Relaxed structures: I41/amd Mo2N(001) on F-43m BeS(100)

5 cells of Mo2N(001) on 8 of BeS(100), with [2-10] along [001]; the film is strained by +2.2% and +2.2% in the plane and −2.0% along its normal. The learned potential PET-MAD placed the film on the substrate, for up to three pairs of terminations. DFT then relaxed up to 6 Å on each side of the interface, with the rest of the substrate held and the rest of the film rigid, and the same atoms of each slab alone.

The interface (64 Be, 60 Mo, 30 N and 64 S atoms), relaxed in r2SCAN+rVV10:
218
Lattice="6.8798 6.8798 0 -6.8798 6.8798 0 0 0 43.2" pbc="T T F"
Be 0 0.002 6.844
Be -3.44 3.442 6.844
Be 3.44 3.442 6.844
Be 0 6.881 6.844
S -0.003 1.859 7.008
S 0 5.022 7.009
S -3.442 5.299 7.008
S 3.437 5.299 7.008
S -3.44 8.462 7.009
S 3.44 8.462 7.009
S -0.003 8.739 7.008
S 0 11.902 7.009
Be 1.719 1.719 8.26
Be -1.721 5.159 8.26
Be 1.721 5.157 8.262
Be 5.159 5.159 8.26
Be -1.719 8.596 8.262
Be 1.719 8.598 8.26
Be 5.16 8.596 8.262
Be 1.721 12.036 8.262
S -1.726 3.438 9.485
S 1.725 3.439 9.486
S -5.165 6.878 9.485
S -1.714 6.878 9.486
S 1.714 6.878 9.485
S 5.165 6.878 9.486
S -1.726 10.318 9.485
S 1.725 10.318 9.486
Be 0 0 10.703
Be -3.44 3.44 10.703
Be 0 3.44 10.695
Be 3.439 3.44 10.703
Be -3.439 6.88 10.695
Be 0 6.88 10.703
Be 3.44 6.88 10.695
Be 0 10.32 10.695
S 0 1.72 11.898
S -3.44 5.16 11.898
S 0 5.16 11.898
S 3.44 5.16 11.898
S -3.44 8.6 11.898
S 0 8.6 11.898
S 3.44 8.6 11.898
S 0 12.04 11.898
Be -1.72 1.72 13.115
Be 1.72 1.72 13.115
Be -5.16 5.16 13.115
Be -1.72 5.16 13.115
Be 1.72 5.16 13.115
Be 5.16 5.16 13.115
Be -1.72 8.6 13.115
Be 1.72 8.6 13.115
S -1.72 3.44 14.331
S 1.72 3.44 14.331
S -5.16 6.88 14.331
S -1.72 6.88 14.331
S 1.72 6.88 14.331
S 5.16 6.88 14.331
S -1.72 10.32 14.331
S 1.72 10.32 14.331
Be 0 0 15.547
Be -3.44 3.44 15.547
Be 0 3.44 15.547
Be 3.44 3.44 15.547
Be -3.44 6.88 15.547
Be 0 6.88 15.547
Be 3.44 6.88 15.547
Be 0 10.32 15.547
S 0 1.72 16.763
S -3.44 5.16 16.763
S 0 5.16 16.763
S 3.44 5.16 16.763
S -3.44 8.6 16.763
S 0 8.6 16.763
S 3.44 8.6 16.763
S 0 12.04 16.763
Be -1.72 1.72 17.979
Be 1.72 1.72 17.979
Be -5.16 5.16 17.979
Be -1.72 5.16 17.979
Be 1.72 5.16 17.979
Be 5.16 5.16 17.979
Be -1.72 8.6 17.979
Be 1.72 8.6 17.979
S -1.72 3.44 19.195
S 1.72 3.44 19.195
S -5.16 6.88 19.195
S -1.72 6.88 19.195
S 1.72 6.88 19.195
S 5.16 6.88 19.195
S -1.72 10.32 19.195
S 1.72 10.32 19.195
Be 0.004 3.433 20.395
Be -3.453 6.899 20.409
Be 0.002 6.891 20.4
Be 3.432 6.907 20.424
Be 6.872 6.88 20.407
Be -3.437 10.313 20.405
Be 0.015 10.309 20.41
Be 3.439 10.297 20.422
S -0.055 1.715 21.615
S -3.437 5.161 21.593
S 0.038 5.162 21.575
S 3.451 5.164 21.579
S 0.014 8.605 21.644
S 0.034 12.027 21.626
S -3.482 8.606 21.67
S 3.412 8.612 21.724
Be -1.68 5.28 22.744
Be 1.76 5.012 22.834
Be 5.162 5.28 22.785
Be -1.725 8.727 22.826
Be 1.614 1.652 22.867
Be -1.724 1.867 22.937
Be 1.76 11.938 22.856
Be 1.675 8.464 22.977
S 1.394 3.316 24.045
S -1.42 7.019 23.968
S 5.404 6.999 24.048
S -1.937 10.502 24.02
S -1.894 3.765 24.105
S 1.965 6.589 24.116
S -5.013 6.713 24.112
S 1.598 10.158 24.222
Be -3.128 6.44 24.799
Be -0.179 10.982 24.799
Be -0.141 4.581 24.97
Be 3.808 6.463 25.175
N -0.163 11.793 26.247
N -2.999 6.289 26.397
N -1.441 2.151 26.526
Mo 0.834 3.058 26.544
N 2.729 3.573 26.477
Mo -5.141 5.797 26.544
Mo -0.923 6.89 26.519
Mo -2.304 11.157 26.504
Mo -2.017 4.124 26.631
Mo 1.914 5.841 26.607
Mo 5.989 7.054 26.575
N 1.207 7.774 26.585
Mo 3.294 8.475 26.663
Mo 0.75 9.776 26.733
Mo -3.478 8.424 26.77
Mo -0.071 4.96 28.288
Mo 4.12 6.358 28.302
Mo -5.563 7.708 28.309
Mo -1.48 9.039 28.313
Mo 2.65 10.549 28.341
Mo 0.002 11.893 28.391
Mo 2.729 3.575 28.545
Mo -2.672 6.341 28.451
N -2.077 11.17 28.529
Mo -1.388 2.162 28.571
N 0.642 2.874 28.59
N -4.773 5.649 28.555
N -0.651 7.062 28.571
Mo 1.408 7.721 28.615
N 3.451 8.384 28.63
Mo -2.05 4.282 30.285
Mo 2.045 5.643 30.285
Mo 6.17 6.987 30.278
Mo -3.455 8.402 30.261
Mo 0.681 9.82 30.273
N -0.005 4.965 30.396
N 4.123 6.32 30.405
N -5.509 7.703 30.415
N -1.373 9.091 30.412
N 2.755 10.481 30.434
Mo 0.687 2.907 30.628
Mo -4.808 5.685 30.617
Mo -0.65 7.052 30.626
Mo 3.464 8.429 30.637
Mo -2.044 11.167 30.596
Mo -1.357 2.231 32.177
Mo 2.771 3.607 32.177
Mo -2.733 6.359 32.177
Mo 1.395 7.735 32.177
Mo 0.019 11.863 32.177
N -2.097 4.269 32.356
N 2.031 5.645 32.356
N 6.158 7.021 32.356
N -3.473 8.397 32.356
N 0.655 9.773 32.356
Mo -0.012 4.989 32.49
Mo 4.115 6.365 32.49
Mo -5.516 7.741 32.49
Mo -1.388 9.117 32.49
Mo 2.739 10.492 32.49
N -1.388 2.182 34.217
N 2.74 3.558 34.217
N -2.764 6.31 34.217
N 1.364 7.686 34.217
N -0.012 11.814 34.217
Mo 0.7 2.854 34.304
Mo -4.803 5.606 34.304
Mo -0.676 6.982 34.304
Mo 3.452 8.358 34.304
Mo -2.051 11.11 34.304
Mo -2.046 4.312 34.449
Mo 2.082 5.688 34.449
Mo 6.21 7.064 34.449
Mo -3.422 8.44 34.449
Mo 0.706 9.816 34.449
Mo 0.009 4.949 36.092
Mo 4.137 6.324 36.092
Mo -5.495 7.7 36.092
Mo -1.367 9.076 36.092
Mo 2.761 10.452 36.092
Mo -1.394 2.372 36.179
Mo 2.734 3.748 36.179
Mo -2.77 6.5 36.179
Mo 1.358 7.876 36.179
Mo -0.018 12.004 36.179
N 0.727 2.85 36.432
N -4.777 5.602 36.432
N -0.649 6.978 36.432
N 3.479 8.354 36.432
N -2.025 11.105 36.432

The strained slab of I41/amd Mo2N(001) alone (60 Mo and 30 N atoms), relaxed in r2SCAN+rVV10:
90
Lattice="6.8798 6.8798 0 -6.8798 6.8798 0 0 0 24" pbc="T T F"
N -1.345 2.222 6.947
N 2.783 3.598 6.947
N -2.72 6.35 6.947
N 1.407 7.726 6.947
N 0.032 11.854 6.947
Mo 0.723 2.899 7.191
Mo -4.781 5.65 7.191
Mo -0.652 7.027 7.191
Mo 3.474 8.402 7.191
Mo -2.028 11.155 7.191
Mo -2.037 4.286 7.316
Mo 2.091 5.662 7.316
Mo 6.218 7.038 7.316
Mo -3.413 8.414 7.316
Mo 0.715 9.79 7.316
Mo 0.032 4.969 8.909
Mo 4.16 6.345 8.909
Mo -5.471 7.721 8.909
Mo -1.344 9.097 8.909
Mo 2.785 10.473 8.909
Mo -1.367 2.238 9.073
Mo 2.761 3.613 9.073
Mo -2.743 6.365 9.073
Mo 1.385 7.741 9.073
Mo 0.009 11.869 9.073
N 0.696 2.919 9.169
N -4.808 5.67 9.169
N -0.68 7.046 9.169
N 3.448 8.422 9.169
N -2.056 11.174 9.169
Mo -2.046 4.297 10.886
Mo 2.082 5.673 10.886
Mo 6.21 7.049 10.886
Mo -3.422 8.424 10.886
Mo 0.706 9.8 10.886
N 0.011 4.971 11.017
N 4.139 6.347 11.017
N -5.493 7.723 11.017
N -1.365 9.099 11.017
N 2.763 10.475 11.017
Mo 0.689 2.893 11.226
Mo -4.814 5.645 11.226
Mo -0.687 7.021 11.226
Mo 3.441 8.397 11.226
Mo -2.063 11.149 11.226
Mo -1.367 2.225 12.782
Mo 2.761 3.601 12.782
Mo -2.743 6.353 12.782
Mo 1.385 7.729 12.782
Mo 0.009 11.857 12.782
N -2.108 4.263 12.961
N 2.02 5.639 12.961
N 6.148 7.015 12.961
N -3.484 8.391 12.961
N 0.644 9.767 12.961
Mo -0.023 4.983 13.094
Mo 4.105 6.359 13.094
Mo -5.527 7.735 13.094
Mo -1.399 9.111 13.094
Mo 2.729 10.487 13.094
N -1.398 2.176 14.821
N 2.73 3.552 14.821
N -2.774 6.304 14.821
N 1.354 7.68 14.821
N -0.022 11.808 14.821
Mo 0.69 2.848 14.909
Mo -4.814 5.6 14.909
Mo -0.686 6.976 14.909
Mo 3.442 8.352 14.909
Mo -2.062 11.104 14.909
Mo -2.056 4.306 15.053
Mo 2.072 5.682 15.053
Mo 6.2 7.058 15.053
Mo -3.432 8.434 15.053
Mo 0.696 9.81 15.053
Mo -0.002 4.943 16.697
Mo 4.126 6.319 16.697
Mo -5.505 7.695 16.697
Mo -1.377 9.071 16.697
Mo 2.75 10.447 16.697
Mo -1.404 2.366 16.783
Mo 2.723 3.742 16.783
Mo -2.78 6.494 16.783
Mo 1.348 7.87 16.783
Mo -0.028 11.998 16.783
N 0.717 2.844 17.037
N -4.787 5.596 17.037
N -0.659 6.972 17.037
N 3.469 8.348 17.037
N -2.035 11.1 17.037

The interface (64 Be, 60 Mo, 30 N and 64 S atoms), relaxed in r2SCAN+rVV10:
218
Lattice="6.8798 6.8798 0 -6.8798 6.8798 0 0 0 44.8" pbc="T T F"
S -0.003 5.164 6.862
S -3.443 8.604 6.862
S 3.437 8.604 6.862
S -0.003 12.043 6.862
Be -1.294 5.158 8.286
Be 1.286 5.158 8.287
Be -4.734 8.598 8.286
Be -2.154 8.598 8.287
Be 2.146 8.598 8.286
Be 4.726 8.598 8.287
Be -1.294 12.038 8.286
Be 1.286 12.038 8.287
S -1.725 3.438 9.38
S 1.719 3.438 9.379
S -5.164 6.878 9.38
S -1.72 6.878 9.379
S 1.715 6.878 9.38
S 5.159 6.878 9.379
S -1.725 10.318 9.38
S 1.719 10.318 9.379
Be -0.003 0.022 10.606
Be -0.002 3.416 10.601
Be -3.442 3.462 10.606
Be 3.437 3.462 10.606
Be -3.442 6.855 10.601
Be -0.003 6.902 10.606
Be 3.438 6.855 10.601
Be -0.002 10.295 10.601
S 0 1.721 11.821
S -3.44 5.16 11.821
S 0 5.157 11.798
S 3.44 5.161 11.821
S -3.44 8.597 11.798
S 0 8.6 11.821
S 3.44 8.597 11.798
S 0 12.036 11.798
Be -1.72 1.72 13.018
Be 1.72 1.72 13.018
Be -5.16 5.16 13.018
Be -1.72 5.16 13.018
Be 1.72 5.16 13.018
Be 5.16 5.16 13.018
Be -1.72 8.6 13.018
Be 1.72 8.6 13.018
S -1.72 3.44 14.234
S 1.72 3.44 14.234
S -5.16 6.88 14.234
S -1.72 6.88 14.234
S 1.72 6.88 14.234
S 5.16 6.88 14.234
S -1.72 10.32 14.234
S 1.72 10.32 14.234
Be 0 0 15.451
Be -3.44 3.44 15.451
Be 0 3.44 15.451
Be 3.44 3.44 15.451
Be -3.44 6.88 15.451
Be 0 6.88 15.451
Be 3.44 6.88 15.451
Be 0 10.32 15.451
S 0 1.72 16.667
S -3.44 5.16 16.667
S 0 5.16 16.667
S 3.44 5.16 16.667
S -3.44 8.6 16.667
S 0 8.6 16.667
S 3.44 8.6 16.667
S 0 12.04 16.667
Be -1.72 1.72 17.883
Be 1.72 1.72 17.883
Be -5.16 5.16 17.883
Be -1.72 5.16 17.883
Be 1.72 5.16 17.883
Be 5.16 5.16 17.883
Be -1.72 8.6 17.883
Be 1.72 8.6 17.883
S -1.72 3.44 19.099
S 1.72 3.44 19.099
S -5.16 6.88 19.099
S -1.72 6.88 19.099
S 1.72 6.88 19.099
S 5.16 6.88 19.099
S -1.72 10.32 19.099
S 1.72 10.32 19.099
Be 0 0 20.315
Be -3.44 3.44 20.315
Be 0 3.44 20.315
Be 3.44 3.44 20.315
Be -3.44 6.88 20.315
Be 0 6.88 20.315
Be 3.44 6.88 20.315
Be 0 10.32 20.315
S -0.026 1.711 21.512
S 3.481 5.131 21.526
S -0.006 5.163 21.502
S -3.416 8.599 21.538
S 0.027 8.616 21.525
S 3.433 8.61 21.521
S -3.466 5.189 21.551
S 0.015 12.031 21.561
Be 1.731 5.062 22.655
Be -1.72 5.27 22.711
Be -5.183 8.543 22.701
Be 1.741 8.637 22.742
Be 5.13 8.597 22.725
Be -5.171 5.2 22.838
Be -1.658 8.66 22.766
Be -1.684 11.961 22.803
S 1.778 6.794 23.806
S 1.721 3.351 23.894
S -1.772 3.546 23.86
S 5.186 6.855 23.957
S -5.174 6.951 24.048
S -1.663 6.984 23.999
S -1.666 10.268 24.111
S 1.694 10.321 24.082
Be -0.036 3.124 24.837
Be 3.464 6.382 24.897
Be 0.137 7.136 24.946
Be -3.437 3.894 25.046
Be -0.015 0.184 25.261
Be -3.405 7.372 25.314
Be -3.502 9.848 25.291
Be 0.029 10.4 25.469
S 3.275 4.851 26.148
S -0.706 1.912 26.199
S -3.401 5.51 26.223
S 0.969 7.927 26.577
N -1.618 9.282 27.781
N -0.053 5.125 27.945
N -5.467 7.91 27.942
Mo 2.118 6.023 28.02
N 4.16 6.712 28.014
Mo 6.325 7.247 28.032
Mo -3.494 8.619 27.954
Mo 0.301 9.795 27.979
Mo -2.119 4.534 28.095
N 2.541 10.581 28.15
Mo 0.455 3.031 28.172
Mo -4.936 5.735 28.151
Mo -0.702 7.128 28.223
Mo -2.268 11.472 28.184
Mo 3.13 8.609 28.275
Mo -1.484 2.423 29.82
Mo 2.632 3.744 29.787
Mo -2.997 6.512 29.813
Mo 1.179 7.92 29.891
Mo -1.603 9.281 29.928
Mo -0.208 12.018 29.87
Mo -0.3 5.066 30.003
N 1.814 5.728 30.017
Mo 3.836 6.476 30.004
Mo -5.748 7.853 29.98
N -2.336 4.426 30.1
N 5.943 7.196 30.06
N -3.642 8.543 30.054
N 0.457 9.952 30.051
Mo 2.507 10.672 30.173
Mo 0.49 3.051 31.793
Mo -5.016 5.801 31.809
Mo -0.915 7.194 31.791
Mo 3.22 8.585 31.808
Mo -2.277 11.29 31.788
N -1.613 2.363 31.931
N 2.524 3.729 31.908
N -2.98 6.512 31.921
N 1.137 7.847 31.959
N -0.239 12.003 31.952
Mo -2.347 4.412 32.146
Mo 1.759 5.77 32.105
Mo 5.911 7.16 32.126
Mo -3.69 8.561 32.119
Mo 0.459 9.959 32.11
Mo -0.249 5.124 33.691
Mo 3.879 6.5 33.691
Mo -5.753 7.876 33.691
Mo -1.625 9.252 33.691
Mo 2.503 10.628 33.691
N 0.387 3.034 33.87
N -5.117 5.786 33.87
N -0.989 7.162 33.87
N 3.138 8.538 33.87
N -2.365 11.29 33.87
Mo -1.656 2.378 34.004
Mo 2.471 3.754 34.004
Mo -3.032 6.505 34.004
Mo 1.095 7.881 34.004
Mo -0.281 12.009 34.004
N -0.28 5.075 35.731
N 3.848 6.451 35.731
N -5.784 7.827 35.731
N -1.656 9.203 35.731
N 2.472 10.579 35.731
Mo -2.319 4.371 35.818
Mo 1.808 5.747 35.818
Mo 5.936 7.123 35.818
Mo -3.695 8.499 35.818
Mo 0.432 9.875 35.818
Mo 0.438 3.077 35.962
Mo -5.066 5.829 35.962
Mo -0.938 7.205 35.962
Mo 3.19 8.581 35.962
Mo -2.314 11.333 35.962
Mo -1.635 2.337 37.606
Mo 2.493 3.713 37.606
Mo -3.011 6.465 37.606
Mo 1.117 7.841 37.606
Mo -0.259 11.969 37.606
Mo 1.09 1.137 37.693
Mo -0.286 5.265 37.693
Mo 3.842 6.641 37.693
Mo -1.662 9.393 37.693
Mo 2.466 10.768 37.693
N -2.293 4.367 37.946
N 1.835 5.742 37.946
N 5.963 7.118 37.946
N -3.669 8.494 37.946
N 0.459 9.87 37.946
